Relaxed crystal structures

PrRh2Zn9 (I41/amd), relaxed in r2SCAN+rVV10:
{"group": "I4_1/amd", "origin": 2, "cell": {"a": 10.387, "c": 6.864}, "sites": [["Pr", "4a", 0, 0.75, 0.125], ["Rh", "8d", 0, 0, 0.5], ["Zn", "4b", 0, 0.25, 0.375], ["Zn", "32i", 0.1223, 0.0427, 0.1831]]}

PrAuZn (Pnma), relaxed in r2SCAN+rVV10:
{"group": "Pnma", "cell": {"a": 7.232, "b": 4.59, "c": 7.856}, "sites": [["Pr", "4c", 0.0068, 0.25, 0.212], ["Au", "4c", 0.2859, 0.25, 0.9122], ["Zn", "4c", 0.1903, 0.25, 0.581]]}

Pr2Zn2I (P-6m2), relaxed in r2SCAN+rVV10:
{"group": "P-6m2", "cell": {"a": 4.364, "c": 8.245}, "sites": [["Pr", "2g", 0, 0, 0.2235], ["Zn", "1c", "1/3", "2/3", 0], ["Zn", "1e", "2/3", "1/3", 0], ["I", "1d", "1/3", "2/3", 0.5]]}

Pr2Zn2I (P-6m2), relaxed in r2SCAN:
{"group": "P-6m2", "cell": {"a": 4.381, "c": 8.355}, "sites": [["Pr", "2g", 0, 0, 0.2216], ["Zn", "1c", "1/3", "2/3", 0], ["Zn", "1e", "2/3", "1/3", 0], ["I", "1d", "1/3", "2/3", 0.5]]}

PrIr2Zn4 (P42/mnm), relaxed in r2SCAN+rVV10:
{"group": "P4_2/mnm", "cell": {"a": 7.632, "c": 4.047}, "sites": [["Pr", "2a", 0, 0, 0], ["Ir", "4f", 0.2863, 0.2863, 0], ["Zn", "8i", 0.149, 0.5921, 0]]}

Pr2Au5Zn5 (Pmmm), relaxed in r2SCAN+rVV10:
{"group": "Pmmm", "cell": {"a": 4.437, "b": 5.336, "c": 9.537}, "sites": [["Pr", "1a", 0, 0, 0], ["Pr", "1g", 0, 0.5, 0.5], ["Au", "1d", 0.5, 0, 0.5], ["Au", "2q", 0, 0, 0.3192], ["Au", "2r", 0, 0.5, 0.1664], ["Zn", "1f", 0.5, 0.5, 0], ["Zn", "4v", 0.5, 0.2517, 0.2491]]}

Pr2Pt4Zn3 (Cmce), relaxed in r2SCAN+rVV10:
{"group": "Cmce", "cell": {"a": 5.613, "b": 15.505, "c": 7.566}, "sites": [["Pr", "8f", 0, 0.1123, 0.414], ["Pt", "8e", 0.25, 0.4397, 0.25], ["Pt", "8f", 0, 0.1797, 0.0232], ["Zn", "4a", 0, 0, 0], ["Zn", "8e", 0.25, 0.2732, 0.25]]}

Pr2Au5Zn5 (Cmmm), relaxed in r2SCAN+rVV10:
{"group": "Cmmm", "cell": {"a": 5.341, "b": 9.487, "c": 8.913}, "sites": [["Pr", "4k", 0, 0, 0.2466], ["Au", "8n", 0, 0.3275, 0.2567], ["Au", "2b", 0.5, 0, 0], ["Zn", "4e", 0.25, 0.25, 0], ["Zn", "2c", 0.5, 0, 0.5], ["Zn", "4f", 0.25, 0.25, 0.5]]}

Pr2Zn2I (P63/mmc), relaxed in r2SCAN+rVV10:
{"group": "P6_3/mmc", "cell": {"a": 4.354, "c": 16.587}, "sites": [["Pr", "4f", "1/3", "2/3", 0.1375], ["Zn", "2b", 0, 0, 0.25], ["Zn", "2d", "1/3", "2/3", 0.75], ["I", "2a", 0, 0, 0]]}

PrZn (P63/mmc), relaxed in r2SCAN+rVV10:
{"group": "P6_3/mmc", "cell": {"a": 4.538, "c": 11.331}, "sites": [["Pr", "4f", "1/3", "2/3", 0.1026], ["Zn", "2b", 0, 0, 0.25], ["Zn", "2d", "1/3", "2/3", 0.75]]}
